Relaxed structures from a DFT study of Sc in place of Al paired with a vacancy of N at the 180° domain wall on (21-30) in wurtzite AlN

They can include metastable forms and reference structures, such as a clean host or a free molecule. Learned potentials proposed many of the starting structures, and made any amorphous part.

The defect with the wall at one place (Al107N107Sc, charge +1), relaxed in r2SCAN+rVV10:
215
Lattice="9.9454 0 0 0 8.2116 0 -0.0002 2.931 27.5021" pbc="T T T"
N 2.639 0.242 0.378
N 7.611 0.243 0.381
Al 4.554 0.254 0.39
Al 9.525 0.255 0.394
N 0.153 1.985 0.722
Al 2.068 1.971 0.727
N 5.124 1.986 0.718
Al 7.039 1.973 0.727
N 2.635 5.528 1.401
Al 4.555 5.531 1.413
N 7.606 5.529 1.403
Al 9.526 5.531 1.418
N 0.166 7.28 1.716
Al 2.052 7.273 1.709
N 5.138 7.28 1.714
Al 7.024 7.274 1.71
N 2.649 2.59 2.393
Al 4.539 2.589 2.39
N 7.622 2.591 2.393
Al 9.512 2.589 2.392
N 0.164 4.341 2.734
Al 2.054 4.346 2.727
N 5.136 4.341 2.731
Al 7.026 4.346 2.727
N 2.644 7.867 3.404
Al 4.541 7.869 3.41
N 7.617 7.867 3.405
Al 9.513 7.869 3.411
N 0.159 1.414 3.745
Al 2.056 1.412 3.746
N 5.131 1.414 3.744
Al 7.028 1.412 3.746
N 2.645 4.93 4.421
Al 4.541 4.929 4.424
N 7.618 4.93 4.422
Al 9.514 4.929 4.425
N 0.158 6.689 4.757
Al 2.057 6.69 4.755
N 5.131 6.689 4.756
Al 7.029 6.69 4.755
N 2.644 1.998 5.439
Al 4.542 1.998 5.437
N 7.617 1.999 5.439
Al 9.515 1.998 5.438
N 0.158 3.757 5.775
Al 2.054 3.758 5.768
N 5.13 3.757 5.774
Al 7.026 3.758 5.768
Al 4.54 7.275 6.446
Al 9.513 7.275 6.446
N 2.643 7.273 6.451
N 7.616 7.273 6.451
N 0.156 0.82 6.791
Al 2.052 0.819 6.781
N 5.128 0.821 6.791
Al 7.024 0.819 6.781
N 2.646 4.346 7.465
Al 4.537 4.341 7.465
N 7.619 4.346 7.464
Al 9.51 4.341 7.465
N 0.159 6.096 7.802
Al 2.049 6.099 7.801
N 5.131 6.097 7.802
Al 7.021 6.099 7.801
N 2.647 1.408 8.481
Al 4.533 1.413 8.482
N 7.62 1.408 8.481
Al 9.506 1.414 8.481
N 0.144 3.158 8.792
Al 2.064 3.156 8.778
N 5.115 3.159 8.793
Al 7.035 3.156 8.777
N 2.632 6.702 9.477
Al 4.547 6.715 9.466
N 7.605 6.702 9.476
Al 9.52 6.715 9.465
N 0.147 8.444 9.813
Al 2.062 8.433 9.8
N 5.118 8.445 9.815
Al 7.032 8.433 9.799
Al 0.246 3.767 10.557
N 2.159 3.755 10.567
Al 5.218 3.768 10.561
N 7.131 3.756 10.564
Al 2.733 5.485 10.899
N 4.647 5.498 10.906
Al 7.704 5.485 10.896
N 9.619 5.496 10.904
Al 0.244 9.043 11.579
N 2.163 9.041 11.588
Al 5.217 9.044 11.584
N 7.136 9.042 11.586
Al 2.749 2.574 11.88
N 4.634 2.582 11.901
Al 7.719 2.575 11.874
N 9.606 2.58 11.896
Al 0.262 6.1 12.559
N 2.151 6.103 12.582
Al 5.234 6.103 12.563
N 7.125 6.103 12.579
Al 2.749 7.859 12.897
N 4.638 7.856 12.919
Al 7.717 7.858 12.894
N 9.609 7.852 12.912
Al 0.265 3.173 13.566
N 2.158 3.168 13.594
Al 5.232 3.173 13.58
N 7.128 3.169 13.583
Al 2.749 4.927 13.922
N 4.645 4.93 13.933
Al 7.717 4.924 13.916
N 9.617 4.923 13.932
Al 0.268 8.438 14.581
N 2.159 8.444 14.608
Al 5.233 8.445 14.599
N 7.13 8.444 14.605
Al 2.75 1.99 14.927
N 4.645 1.996 14.945
Al 7.715 1.992 14.91
N 9.614 1.985 14.927
Al 0.269 5.502 15.605
N 2.159 5.514 15.63
Al 5.235 5.512 15.614
N 7.136 5.509 15.622
Al 2.754 7.275 15.948
Al 7.716 7.265 15.936
N 9.616 7.265 15.945
N 4.648 7.273 15.964
Al 0.27 2.592 16.569
N 2.156 2.576 16.649
Al 5.235 2.594 16.62
N 7.144 2.593 16.616
N 4.649 4.343 16.981
N 9.628 4.329 16.998
Al 2.753 4.351 16.983
Al 7.722 4.352 16.978
Al 0.274 7.838 17.601
Al 5.236 7.849 17.649
N 7.144 7.848 17.642
N 2.161 7.881 17.655
Al 7.624 9.608 17.941
Al 2.798 9.627 17.993
N 4.699 9.625 17.991
N 2.173 4.942 18.677
Al 5.241 4.939 18.672
N 7.138 4.946 18.664
Al 0.282 4.979 18.679
Al 2.758 6.701 19.027
N 4.652 6.698 19.012
Al 7.727 6.7 19.022
N 9.632 6.753 19.008
Sc 0.167 10.193 19.631
N 2.234 10.21 19.683
Al 5.262 10.213 19.7
N 7.24 10.207 19.675
Al 2.779 3.769 20.041
N 4.685 3.762 20.03
Al 7.714 3.811 20.049
N 9.597 3.892 20.055
N 2.175 7.282 20.714
Al 5.244 7.271 20.72
N 7.138 7.265 20.709
Al 0.281 7.258 20.753
N 4.686 9.042 21.049
Al 2.779 9.039 21.066
Al 7.715 9.01 21.099
N 9.596 8.973 21.146
N 2.176 4.346 21.724
Al 5.241 4.349 21.747
N 7.133 4.346 21.738
Al 0.279 4.363 21.766
Al 2.76 6.107 22.084
N 4.654 6.108 22.068
Al 7.731 6.103 22.088
N 9.628 6.105 22.094
N 2.175 9.623 22.747
Al 0.276 9.617 22.799
Al 5.24 9.627 22.769
N 7.133 9.628 22.76
Al 2.758 3.174 23.094
N 4.651 3.175 23.085
Al 7.731 3.174 23.097
N 9.629 3.171 23.087
Al 0.269 6.697 23.79
N 2.166 6.69 23.764
Al 5.241 6.693 23.773
N 7.139 6.692 23.765
Al 2.758 8.446 24.114
N 4.652 8.45 24.105
Al 7.73 8.448 24.121
N 9.625 8.449 24.134
Al 0.268 3.759 24.8
N 2.159 3.762 24.775
Al 5.242 3.759 24.793
N 7.134 3.763 24.777
Al 2.756 5.515 25.131
N 4.647 5.515 25.115
Al 7.728 5.516 25.133
N 9.618 5.513 25.123
Al 0.272 9.044 25.83
N 2.157 9.037 25.797
Al 5.242 9.044 25.814
N 7.127 9.038 25.8
Al 2.739 10.786 26.108
N 4.658 10.79 26.107
Al 7.711 10.787 26.111
N 9.631 10.79 26.113
Al 0.253 6.132 26.801
N 2.168 6.119 26.791
Al 5.225 6.133 26.795
N 7.14 6.121 26.792
Al 2.74 7.85 27.133
N 4.653 7.862 27.13
Al 7.711 7.851 27.136
N 9.626 7.861 27.14

The defect with the wall at one place (Al107N107Sc, charge +1), relaxed in r2SCAN+rVV10:
215
Lattice="9.9454 0 0 0 8.2116 0 -0.0002 2.931 27.5021" pbc="T T T"
N 2.655 0.238 0.37
Al 4.568 0.249 0.366
N 7.627 0.237 0.373
Al 9.54 0.249 0.363
N 0.167 1.978 0.71
Al 2.082 1.967 0.702
N 5.139 1.98 0.712
Al 7.053 1.966 0.704
N 2.65 5.523 1.392
Al 4.569 5.526 1.39
N 7.623 5.523 1.394
Al 9.541 5.524 1.385
N 0.18 7.273 1.702
Al 2.066 7.268 1.68
N 5.152 7.275 1.706
Al 7.036 7.267 1.685
N 2.661 2.584 2.385
Al 4.551 2.584 2.369
N 7.634 2.584 2.388
Al 9.523 2.582 2.365
N 0.176 4.334 2.718
Al 2.068 4.339 2.7
N 5.147 4.338 2.725
Al 7.036 4.34 2.703
N 2.656 7.862 3.389
Al 4.553 7.866 3.385
N 7.627 7.861 3.4
Al 9.52 7.866 3.372
N 0.168 1.405 3.738
Al 2.068 1.405 3.722
N 5.14 1.411 3.739
Al 7.035 1.408 3.728
N 2.654 4.926 4.411
Al 4.551 4.926 4.405
N 7.626 4.925 4.414
Al 9.517 4.919 4.387
N 0.17 6.678 4.733
Al 2.07 6.685 4.716
Al 7.034 6.683 4.733
N 5.139 6.688 4.751
N 2.648 1.99 5.428
Al 4.549 1.994 5.42
N 7.625 1.995 5.436
Al 9.515 1.983 5.412
Al 2.068 3.746 5.742
N 0.168 3.747 5.751
N 5.137 3.754 5.771
Al 7.03 3.756 5.754
N 2.641 7.285 6.422
Al 4.55 7.287 6.426
Al 9.514 7.284 6.376
N 7.627 7.268 6.455
N 0.157 0.809 6.805
Al 2.062 0.833 6.784
N 5.135 0.824 6.787
Al 7.031 0.832 6.789
N 2.641 4.329 7.448
Al 9.51 4.32 7.408
Al 4.549 4.33 7.456
N 7.623 4.362 7.462
Al 2.163 6.09 7.748
N 5.085 6.106 7.798
Al 6.987 6.107 7.799
N 2.646 1.426 8.47
Al 4.543 1.419 8.479
N 7.611 1.423 8.484
Al 9.502 1.459 8.485
N 0.153 3.234 8.815
Al 2.058 3.181 8.829
N 5.132 3.179 8.819
Al 7.027 3.182 8.834
Sc 9.617 6.673 9.439
N 2.545 6.688 9.482
Al 4.523 6.694 9.508
N 7.551 6.691 9.489
N 5.099 8.454 9.837
Al 7.005 8.462 9.848
Al 2.071 8.503 9.856
N 0.188 8.584 9.862
N 2.646 3.746 10.516
Al 4.541 3.752 10.527
N 7.609 3.762 10.521
Al 9.504 3.739 10.559
Al 2.07 5.491 10.906
N 5.099 5.523 10.856
Al 7.006 5.519 10.873
N 0.188 5.454 10.952
N 2.651 9.039 11.545
N 7.608 9.038 11.532
Al 4.543 9.041 11.555
Al 9.506 9.055 11.573
N 0.157 2.586 11.901
Al 2.054 2.584 11.896
N 5.131 2.588 11.875
Al 7.024 2.587 11.892
N 2.652 6.108 12.567
Al 4.545 6.108 12.576
N 7.61 6.103 12.554
Al 9.509 6.098 12.607
N 0.156 7.863 12.895
Al 2.054 7.866 12.905
N 5.133 7.867 12.892
Al 7.027 7.866 12.901
N 2.647 3.173 13.572
Al 4.544 3.174 13.581
N 7.619 3.17 13.572
Al 9.516 3.178 13.598
N 0.16 4.93 13.941
Al 2.056 4.928 13.928
N 5.133 4.93 13.912
Al 7.027 4.927 13.921
N 2.652 8.455 14.585
Al 4.544 8.451 14.601
N 7.626 8.454 14.582
Al 9.517 8.451 14.607
N 0.167 1.994 14.93
Al 2.057 1.997 14.941
N 5.139 1.995 14.922
Al 7.029 1.996 14.939
N 2.659 5.518 15.607
Al 4.544 5.524 15.622
N 7.628 5.518 15.604
Al 9.514 5.525 15.638
N 0.155 7.271 15.921
Al 2.075 7.267 15.918
N 5.127 7.27 15.915
Al 7.046 7.267 15.916
N 2.646 2.601 16.599
Al 4.56 2.614 16.603
N 7.618 2.6 16.599
Al 9.533 2.613 16.608
N 0.16 4.342 16.947
Al 2.074 4.332 16.943
N 5.133 4.343 16.938
Al 7.046 4.33 16.94
Al 0.26 7.879 17.703
N 2.175 7.867 17.69
Al 5.232 7.878 17.699
N 7.146 7.865 17.688
Al 2.747 9.596 18.036
N 4.662 9.609 18.027
Al 7.718 9.595 18.036
N 9.633 9.608 18.031
Al 0.259 4.943 18.728
N 2.179 4.941 18.713
Al 5.231 4.943 18.722
N 7.151 4.94 18.71
Al 2.762 6.686 19.019
N 4.648 6.692 19.023
Al 7.734 6.685 19.018
N 9.62 6.691 19.025
Al 0.274 10.213 19.702
N 2.164 10.214 19.703
Al 5.247 10.212 19.7
N 7.136 10.214 19.702
Al 2.76 3.758 20.036
N 4.65 3.753 20.04
Al 7.732 3.758 20.035
N 9.622 3.753 20.043
Al 0.272 7.281 20.72
N 2.168 7.279 20.714
Al 5.245 7.281 20.719
N 7.141 7.279 20.713
Al 2.757 9.036 21.055
N 4.654 9.038 21.053
Al 7.73 9.036 21.055
N 9.627 9.038 21.054
Al 0.272 4.341 21.734
N 2.168 4.342 21.73
Al 5.245 4.342 21.732
N 7.141 4.342 21.73
Al 2.756 6.102 22.063
N 4.655 6.101 22.065
Al 7.729 6.102 22.063
N 9.627 6.101 22.066
Al 0.271 9.622 22.746
N 2.169 9.623 22.748
Al 5.243 9.621 22.745
N 7.141 9.622 22.748
Al 2.76 3.17 23.077
N 4.655 3.169 23.083
Al 7.732 3.17 23.077
N 9.628 3.169 23.084
Al 0.273 6.687 23.754
N 2.17 6.686 23.759
Al 5.245 6.688 23.754
N 7.143 6.685 23.759
Al 2.761 8.443 24.089
N 4.657 8.444 24.099
Al 7.734 8.442 24.09
N 9.63 8.444 24.099
Al 0.276 3.753 24.773
N 2.167 3.759 24.773
Al 5.249 3.754 24.773
N 7.139 3.759 24.773
Al 2.764 5.511 25.109
N 4.654 5.509 25.111
Al 7.737 5.511 25.109
N 9.626 5.509 25.11
Al 0.28 9.037 25.789
N 2.166 9.032 25.789
Al 5.252 9.037 25.79
N 7.138 9.032 25.789
Al 2.751 10.78 26.085
N 4.67 10.783 26.101
Al 7.721 10.78 26.087
N 9.641 10.782 26.1
Al 0.266 6.127 26.773
N 2.18 6.115 26.784
Al 5.239 6.127 26.774
N 7.154 6.114 26.786
Al 2.753 7.846 27.107
Al 7.724 7.845 27.108
N 4.667 7.857 27.123
N 9.638 7.856 27.121

The defect with the wall at one place (Al107N107Sc, charge +1), relaxed in r2SCAN+rVV10:
215
Lattice="9.9454 0 0 0 8.2116 0 -0.0002 2.931 27.5021" pbc="T T T"
N 2.642 0.24 0.376
N 7.614 0.24 0.375
Al 4.556 0.251 0.378
Al 9.528 0.251 0.378
N 0.155 1.982 0.715
Al 2.069 1.969 0.715
N 5.126 1.982 0.714
Al 7.041 1.97 0.714
N 2.638 5.526 1.397
Al 4.557 5.528 1.401
N 7.61 5.526 1.397
Al 9.53 5.528 1.401
N 0.168 7.277 1.709
Al 2.054 7.271 1.697
N 5.14 7.277 1.71
Al 7.026 7.271 1.696
N 2.651 2.588 2.39
Al 4.54 2.586 2.378
N 7.623 2.588 2.388
Al 9.513 2.586 2.378
N 0.165 4.338 2.726
Al 2.056 4.343 2.714
N 5.137 4.339 2.726
Al 7.028 4.343 2.713
N 2.646 7.864 3.4
Al 4.542 7.866 3.397
N 7.618 7.864 3.399
Al 9.514 7.866 3.395
N 0.16 1.411 3.739
Al 2.057 1.409 3.734
N 5.132 1.412 3.74
Al 7.029 1.409 3.731
N 2.646 4.927 4.418
Al 4.541 4.927 4.411
N 7.618 4.927 4.416
Al 9.514 4.926 4.41
N 0.159 6.685 4.749
Al 2.057 6.687 4.742
Al 7.029 6.687 4.739
N 5.131 6.686 4.752
N 2.644 1.996 5.436
Al 4.542 1.996 5.424
N 7.617 1.996 5.431
Al 9.515 1.995 5.421
N 0.158 3.753 5.769
Al 2.054 3.755 5.757
N 5.13 3.755 5.771
Al 7.026 3.755 5.754
N 2.642 7.27 6.447
Al 4.539 7.273 6.433
N 7.615 7.271 6.443
Al 9.512 7.272 6.428
N 0.156 0.817 6.782
Al 2.052 0.816 6.77
N 5.126 0.819 6.787
Al 7.022 0.816 6.762
N 2.645 4.342 7.463
Al 4.536 4.339 7.455
N 7.619 4.343 7.459
Al 9.509 4.336 7.452
N 0.159 6.092 7.791
Al 2.05 6.095 7.789
N 5.13 6.095 7.798
Al 7.018 6.095 7.783
N 2.645 1.404 8.483
Al 4.531 1.414 8.47
N 7.618 1.408 8.467
Al 9.501 1.414 8.457
N 0.143 3.153 8.791
Al 2.067 3.154 8.773
N 5.112 3.158 8.791
Al 7.031 3.154 8.767
Al 9.512 6.708 9.438
N 2.632 6.698 9.474
Al 4.548 6.713 9.457
N 7.602 6.701 9.465
N 0.143 8.437 9.795
Al 2.064 8.426 9.794
N 5.118 8.446 9.812
Al 7.029 8.433 9.771
Al 0.249 3.753 10.552
N 2.156 3.754 10.57
Al 5.216 3.764 10.558
N 7.133 3.751 10.559
Al 2.739 5.484 10.892
N 4.65 5.499 10.904
Al 7.697 5.479 10.876
N 9.614 5.489 10.881
Al 0.219 9.043 11.537
N 2.138 9.034 11.601
Al 5.222 9.056 11.573
N 7.157 9.055 11.558
Al 2.744 2.581 11.897
N 4.633 2.581 11.901
Al 7.719 2.594 11.892
N 9.611 2.576 11.923
Al 0.272 6.078 12.512
N 2.15 6.128 12.576
Al 5.236 6.095 12.566
N 7.137 6.098 12.562
Al 2.791 7.871 12.909
N 4.685 7.864 12.912
Al 7.637 7.853 12.856
Al 0.279 3.225 13.602
N 2.169 3.185 13.597
Al 5.236 3.184 13.594
N 7.132 3.19 13.583
Al 2.754 4.943 13.948
N 4.649 4.943 13.931
Al 7.722 4.943 13.943
N 9.627 5.002 13.928
Sc 0.171 8.434 14.556
N 7.238 8.447 14.592
N 2.233 8.45 14.606
Al 5.26 8.453 14.621
N 4.683 2.002 14.949
Al 2.775 2.011 14.961
Al 7.709 2.052 14.966
N 9.594 2.133 14.975
N 2.174 5.524 15.635
Al 5.242 5.513 15.64
N 7.137 5.508 15.629
Al 0.279 5.502 15.673
Al 2.779 7.281 15.987
N 4.685 7.283 15.969
Al 7.713 7.253 16.018
N 9.596 7.216 16.066
N 2.176 2.587 16.646
Al 0.278 2.605 16.687
Al 5.24 2.59 16.667
N 7.133 2.587 16.658
Al 2.76 4.348 17.005
N 4.654 4.349 16.988
Al 7.73 4.345 17.008
N 9.627 4.348 17.014
Al 0.277 7.86 17.718
N 2.175 7.864 17.667
Al 5.241 7.869 17.687
N 7.133 7.869 17.678
Al 2.757 9.626 18.018
N 4.652 9.627 18.006
Al 7.729 9.626 18.02
N 9.629 9.623 18.008
Al 0.269 4.939 18.711
N 2.166 4.934 18.685
Al 5.242 4.935 18.695
N 7.139 4.936 18.684
Al 2.757 6.691 19.038
N 4.652 6.693 19.023
Al 7.728 6.693 19.043
N 9.625 6.692 19.051
Al 0.267 10.213 19.717
N 2.164 10.212 19.699
Al 5.241 10.213 19.711
N 7.139 10.213 19.7
Al 2.754 3.759 20.048
N 4.651 3.76 20.036
Al 7.726 3.76 20.049
N 9.623 3.759 20.044
Al 0.268 7.28 20.743
N 2.165 7.28 20.719
Al 5.238 7.28 20.727
N 7.135 7.28 20.721
Al 2.753 9.039 21.063
N 4.65 9.039 21.054
Al 7.725 9.039 21.065
N 9.622 9.04 21.059
Al 0.265 4.345 21.744
N 2.163 4.346 21.73
Al 5.238 4.346 21.738
N 7.135 4.347 21.731
Al 2.752 6.104 22.078
N 4.649 6.104 22.069
Al 7.724 6.104 22.08
N 9.621 6.103 22.078
N 2.162 9.625 22.749
N 7.135 9.625 22.75
Al 0.264 9.626 22.759
Al 5.236 9.625 22.756
Al 2.752 3.173 23.087
N 4.648 3.173 23.083
Al 7.724 3.173 23.088
N 9.62 3.173 23.087
Al 0.265 6.69 23.771
N 2.162 6.689 23.764
Al 5.237 6.691 23.766
N 7.134 6.689 23.765
Al 2.752 8.446 24.101
N 4.648 8.448 24.101
Al 7.725 8.446 24.102
N 9.621 8.448 24.104
Al 0.266 3.757 24.786
N 2.157 3.762 24.775
Al 5.239 3.757 24.784
N 7.129 3.762 24.775
Al 2.754 5.514 25.122
N 4.644 5.512 25.114
Al 7.726 5.514 25.122
N 9.616 5.512 25.117
Al 0.269 9.041 25.803
N 2.155 9.035 25.792
Al 5.241 9.041 25.801
N 7.127 9.035 25.792
Al 2.738 10.784 26.098
N 4.658 10.786 26.104
Al 7.711 10.784 26.098
N 9.63 10.786 26.105
Al 0.254 6.13 26.787
N 2.169 6.118 26.789
Al 5.226 6.131 26.785
N 7.141 6.118 26.789
Al 2.74 7.849 27.12
Al 7.713 7.849 27.12
N 4.654 7.861 27.126
N 9.627 7.86 27.127

The defect with the wall at one place (Al107N107Sc, charge +1), relaxed in r2SCAN+rVV10:
215
Lattice="9.9454 0 0 0 8.2116 0 -0.0002 2.931 27.5021" pbc="T T T"
N 2.643 0.24 0.376
N 7.615 0.24 0.376
Al 4.557 0.251 0.378
Al 9.529 0.251 0.378
N 0.156 1.982 0.714
Al 2.071 1.969 0.714
N 5.128 1.982 0.714
Al 7.042 1.97 0.713
N 2.639 5.525 1.398
Al 4.559 5.528 1.401
N 7.612 5.526 1.397
Al 9.531 5.528 1.401
N 0.169 7.276 1.709
Al 2.055 7.27 1.697
N 5.142 7.277 1.71
Al 7.027 7.27 1.696
N 2.653 2.588 2.389
Al 4.542 2.586 2.377
N 7.625 2.588 2.387
Al 9.515 2.586 2.377
N 0.167 4.338 2.727
Al 2.058 4.343 2.715
N 5.139 4.339 2.728
Al 7.03 4.343 2.714
N 2.648 7.863 3.401
Al 4.544 7.865 3.397
N 7.621 7.863 3.399
Al 9.517 7.865 3.396
N 0.162 1.41 3.736
Al 2.059 1.409 3.732
N 5.134 1.411 3.739
Al 7.031 1.409 3.729
N 2.648 4.926 4.42
Al 4.544 4.927 4.412
N 7.62 4.926 4.418
Al 9.517 4.926 4.411
Al 2.06 6.687 4.743
Al 7.032 6.686 4.74
N 0.161 6.685 4.751
N 5.133 6.687 4.754
N 2.647 1.995 5.433
Al 4.544 1.995 5.421
N 7.62 1.995 5.428
Al 9.517 1.994 5.417
N 0.161 3.751 5.77
Al 2.058 3.753 5.761
N 5.133 3.752 5.772
Al 7.03 3.752 5.758
N 2.645 7.273 6.449
Al 4.543 7.272 6.438
N 7.618 7.272 6.446
Al 9.517 7.271 6.432
N 0.16 0.819 6.778
Al 2.056 0.82 6.77
N 5.13 0.821 6.784
Al 7.025 0.82 6.762
Al 9.514 4.336 7.447
N 2.644 4.335 7.467
Al 4.541 4.338 7.451
N 7.617 4.335 7.463
N 0.158 6.093 7.795
Al 2.055 6.093 7.783
N 5.128 6.096 7.803
Al 7.023 6.092 7.776
N 2.647 1.409 8.48
Al 4.538 1.407 8.467
N 7.619 1.41 8.465
Al 9.506 1.407 8.45
N 0.16 3.155 8.815
Al 2.051 3.163 8.81
N 5.131 3.161 8.818
Al 7.02 3.16 8.804
N 2.65 6.683 9.493
Al 4.537 6.688 9.488
N 7.618 6.681 9.486
Al 9.5 6.682 9.469
N 0.143 8.428 9.784
Al 2.071 8.428 9.784
N 5.117 8.437 9.806
Al 7.033 8.43 9.764
N 2.626 3.767 10.498
Al 4.542 3.776 10.478
N 7.611 3.76 10.487
Al 9.518 3.769 10.469
N 0.145 5.504 10.809
Al 2.067 5.503 10.811
N 5.12 5.508 10.829
Al 7.031 5.489 10.795
Al 0.226 9.055 11.515
N 2.131 9.028 11.595
N 7.156 9.043 11.553
Al 5.226 9.055 11.565
Al 2.729 2.559 11.929
N 4.646 2.562 11.921
Al 7.699 2.569 11.925
N 9.619 2.556 11.947
Al 0.221 6.109 12.555
N 2.139 6.139 12.603
Al 5.224 6.103 12.6
N 7.159 6.097 12.582
Al 7.654 7.843 12.85
Al 2.788 7.863 12.905
N 4.679 7.865 12.908
Al 0.277 3.225 13.598
N 2.161 3.189 13.601
Al 5.232 3.182 13.589
N 7.122 3.191 13.588
Al 2.745 4.95 13.94
N 4.638 4.939 13.93
Al 7.72 4.94 13.942
N 9.615 4.99 13.935
Sc 0.172 8.444 14.556
N 7.239 8.449 14.585
N 2.234 8.457 14.603
Al 5.26 8.458 14.617
Al 2.775 2.014 14.965
N 4.681 2.005 14.951
Al 7.707 2.052 14.971
N 9.591 2.138 14.979
N 2.17 5.524 15.635
Al 5.238 5.513 15.641
N 7.132 5.507 15.629
Al 0.277 5.502 15.675
Al 2.776 7.283 15.983
N 4.683 7.285 15.964
Al 7.71 7.253 16.013
N 9.595 7.219 16.061
N 2.173 2.59 16.648
Al 0.276 2.608 16.689
Al 5.238 2.591 16.668
N 7.13 2.588 16.66
Al 7.727 4.346 17.009
Al 2.757 4.351 17.005
N 4.65 4.35 16.988
N 9.624 4.35 17.016
Al 0.275 7.861 17.716
N 2.173 7.865 17.665
Al 5.239 7.87 17.684
N 7.132 7.87 17.675
Al 2.755 9.627 18.018
N 4.65 9.627 18.006
Al 7.728 9.626 18.02
N 9.627 9.624 18.009
Al 0.267 4.94 18.712
N 2.164 4.936 18.686
Al 5.239 4.936 18.695
N 7.137 4.937 18.685
Al 2.755 6.693 19.036
N 4.65 6.694 19.022
Al 7.726 6.694 19.041
N 9.623 6.694 19.05
Al 0.266 10.214 19.717
N 2.163 10.213 19.7
Al 5.239 10.213 19.71
N 7.137 10.213 19.701
Al 2.753 3.76 20.048
N 4.65 3.76 20.035
Al 7.724 3.761 20.049
N 9.621 3.759 20.044
Al 0.267 7.281 20.742
N 2.164 7.281 20.718
Al 5.237 7.28 20.726
N 7.133 7.281 20.72
Al 2.752 9.04 21.063
N 4.649 9.04 21.054
Al 7.724 9.04 21.065
N 9.621 9.04 21.059
Al 0.264 4.346 21.744
N 2.162 4.347 21.731
Al 5.237 4.346 21.738
N 7.134 4.347 21.731
Al 2.752 6.105 22.077
N 4.648 6.104 22.068
Al 7.723 6.105 22.079
N 9.62 6.103 22.077
N 2.162 9.626 22.749
Al 0.263 9.626 22.759
Al 5.236 9.625 22.755
N 7.134 9.626 22.75
Al 2.752 3.173 23.087
N 4.648 3.173 23.083
Al 7.724 3.173 23.088
N 9.62 3.173 23.087
Al 0.264 6.691 23.771
N 2.162 6.689 23.763
Al 5.237 6.691 23.765
N 7.133 6.689 23.764
Al 2.752 8.447 24.101
N 4.648 8.448 24.102
Al 7.725 8.447 24.102
N 9.621 8.448 24.104
Al 0.266 3.757 24.786
N 2.157 3.762 24.775
Al 5.239 3.757 24.783
N 7.13 3.762 24.776
Al 2.755 5.514 25.121
N 4.644 5.512 25.113
Al 7.727 5.514 25.121
N 9.616 5.512 25.116
Al 0.269 9.041 25.803
N 2.155 9.035 25.793
Al 5.242 9.041 25.801
N 7.128 9.035 25.793
Al 2.739 10.784 26.098
N 4.658 10.786 26.104
Al 7.711 10.784 26.098
N 9.631 10.786 26.105
Al 0.255 6.13 26.786
N 2.17 6.118 26.789
Al 5.227 6.131 26.784
N 7.141 6.118 26.788
Al 2.741 7.849 27.121
Al 7.713 7.849 27.12
N 4.655 7.861 27.127
N 9.628 7.86 27.127
